Relaxed surfaces of RhPt4 (I4/m)

Miller indices refer to the conventional cell with roughly a = 6.2 Å, c = 3.9 Å. A slab's termination, or an adsorbate's site, needn't be the most stable one. Unless it was free, the lattice is the bulk crystal's, which may come from another functional.

A (121) slab (20 Pt and 5 Rh atoms, net moment 13.3 μB), relaxed in r2SCAN:
25
Lattice="4.8013 0 0 2.3968 6.9279 0 0 0 23.4088" pbc="T T F"
Pt 3.215 0.014 7.169
Pt 0.797 1.378 7.184
Pt 3.2 2.797 7.174
Rh 5.598 4.165 7.236
Pt 3.189 5.553 7.171
Rh 4.799 0.004 9.446
Pt 4.794 5.559 9.438
Pt 2.399 1.384 9.466
Pt 4.812 2.773 9.455
Pt 2.396 4.16 9.454
Pt 3.996 1.387 11.692
Rh 1.598 2.769 11.704
Pt 4.001 4.151 11.716
Pt 6.414 5.541 11.696
Pt 3.98 6.925 11.713
Pt 5.598 4.155 13.943
Pt 0.8 1.379 13.955
Pt 3.185 2.765 13.954
Rh 3.198 5.535 13.963
Pt 5.6 6.908 13.971
Rh 2.399 1.374 16.172
Pt 4.797 2.741 16.234
Pt 2.399 4.161 16.225
Pt 4.782 5.525 16.239
Pt 2.404 6.914 16.238

A (231) slab (56 Pt and 14 Rh atoms, net moment 32.2 μB), relaxed in r2SCAN:
70
Lattice="9.6027 0 0 -0.8068 9.9578 0 0 0 25.361" pbc="T T F"
Rh 8.78 9.722 7.369
Pt 1.543 8.451 7.634
Pt 6.46 8.46 7.662
Pt 8.8 7.106 7.85
Pt 4.008 7.205 7.901
Pt 1.618 5.826 8.118
Pt 6.414 5.82 8.156
Pt 4.002 4.544 8.431
Pt 8.8 4.498 8.426
Rh 1.618 3.24 8.776
Rh 6.417 3.201 8.78
Pt 8.82 1.843 8.901
Pt 4.038 1.931 8.993
Pt 6.428 0.547 9.234
Pt 1.67 0.583 9.24
Pt 3.262 9.221 9.603
Pt 8.036 9.146 9.788
Pt 0.807 7.793 10.094
Pt 5.57 7.789 10.091
Rh 3.182 6.432 10.347
Rh 7.984 6.399 10.365
Pt 0.794 5.069 10.636
Pt 5.595 5.055 10.661
Pt 8.007 3.684 10.936
Pt 3.193 3.715 10.976
Pt 0.814 2.342 11.22
Pt 5.61 2.334 11.245
Pt 3.198 1.015 11.565
Pt 8 1.028 11.599
Rh 0.009 9.658 11.929
Rh 4.796 9.655 11.897
Pt 2.411 8.314 12.197
Pt 7.199 8.3 12.22
Pt -0.018 6.943 12.516
Pt 4.779 6.932 12.538
Pt 2.411 5.588 12.823
Pt 7.209 5.578 12.845
Pt -0.009 4.22 13.142
Pt 4.779 4.207 13.164
Rh 7.182 2.862 13.432
Rh 2.394 2.865 13.464
Pt -0.003 1.535 13.762
Pt 4.799 1.547 13.796
Pt 2.387 0.228 14.116
Pt 7.183 0.221 14.141
Pt 3.998 8.806 14.385
Pt 8.786 8.836 14.425
Pt 1.595 7.465 14.7
Pt 6.396 7.452 14.725
Rh 4.008 6.089 15.014
Rh 8.809 6.121 14.996
Pt 1.621 4.731 15.27
Pt 6.384 4.727 15.267
Pt 8.757 3.375 15.573
Pt 3.928 3.3 15.758
Pt 1.569 2.015 16.127
Pt 6.328 1.98 16.121
Pt 3.959 0.632 16.368
Pt 8.78 0.719 16.46
Rh 0.773 9.319 16.581
Rh 5.572 9.281 16.585
Pt 3.188 7.976 16.93
Pt 7.993 8.023 16.935
Pt 0.776 6.701 17.205
Pt 5.572 6.694 17.243
Pt 3.182 5.316 17.46
Pt 7.993 5.414 17.511
Pt 0.73 4.061 17.699
Pt 5.647 4.069 17.727
Rh 8.013 2.799 17.992

A (101) slab (32 Pt and 8 Rh atoms, net moment 15.6 μB), relaxed in r2SCAN:
40
Lattice="4.8013 0 0 -1.5978 9.4688 0 0 0 27.5859" pbc="T T F"
Rh 3.048 9.461 7.426
Pt 3.143 2.127 7.974
Pt 2.33 6.956 8.011
Pt 0.661 9.055 8.38
Pt 1.651 4.411 8.51
Pt 0.771 1.832 9.085
Pt -0.064 6.504 9.054
Pt 4.02 3.991 9.716
Pt 3.181 8.688 9.908
Rh 3.193 1.366 10.516
Rh 2.408 6.072 10.53
Pt 1.617 3.515 11.131
Pt 0.808 8.237 11.168
Pt 0.806 0.969 11.811
Pt 0.012 5.68 11.795
Pt 4.012 3.112 12.453
Pt 3.212 7.83 12.488
Pt 3.196 0.542 13.112
Pt 2.399 5.271 13.127
Rh 1.609 2.709 13.772
Rh 0.803 7.429 13.814
Pt 0.814 0.127 14.474
Pt 0.013 4.866 14.459
Pt 4.002 2.307 15.098
Pt 3.201 7.025 15.133
Pt 2.401 4.458 15.79
Pt 1.606 9.169 15.775
Pt 1.604 1.9 16.418
Pt 0.795 6.622 16.454
Rh 0.004 4.066 17.056
Rh -0.78 8.771 17.07
Pt 4.033 1.45 17.678
Pt 3.194 6.146 17.87
Pt 2.476 3.633 18.531
Pt 1.641 8.305 18.5
Pt 0.762 5.727 19.076
Pt 1.752 1.083 19.206
Pt 0.083 3.181 19.575
Pt -0.73 8.011 19.612
Rh 4.166 0.677 20.16

A (100) slab (32 Pt and 8 Rh atoms, net moment 16.4 μB), relaxed in r2SCAN:
40
Lattice="6.1995 0 0 0 7.8342 0 0 0 26.739" pbc="T T F"
Rh 6.19 0 7.428
Pt 4.37 1.891 7.966
Pt 4.37 5.943 7.966
Pt 2.498 0 8.384
Pt 2.637 3.917 8.439
Pt 0.755 2.025 8.896
Pt 0.755 5.809 8.896
Pt 5.064 3.917 9.577
Pt 4.967 0 9.744
Rh 3.075 1.971 10.317
Rh 3.075 5.863 10.317
Pt 1.239 0 10.902
Pt 1.238 3.917 10.862
Pt 5.576 1.979 11.501
Pt 5.576 5.855 11.501
Pt 3.727 0 12.141
Pt 3.732 3.917 12.115
Pt 1.847 1.958 12.742
Pt 1.847 5.876 12.742
Rh 6.194 0 13.369
Rh 0.005 3.917 13.37
Pt 4.353 1.959 13.997
Pt 4.353 5.875 13.997
Pt 2.467 0 14.624
Pt 2.472 3.917 14.598
Pt 0.624 1.938 15.238
Pt 0.624 5.896 15.238
Pt 4.961 3.917 15.837
Pt 4.962 0 15.877
Rh 3.124 1.946 16.422
Rh 3.124 5.888 16.422
Pt 1.233 3.917 16.995
Pt 1.135 0 17.162
Pt 5.444 1.892 17.843
Pt 5.444 5.943 17.843
Pt 3.563 0 18.3
Pt 3.702 3.917 18.355
Pt 1.83 2.026 18.773
Pt 1.83 5.808 18.773
Rh 0.009 3.917 19.311
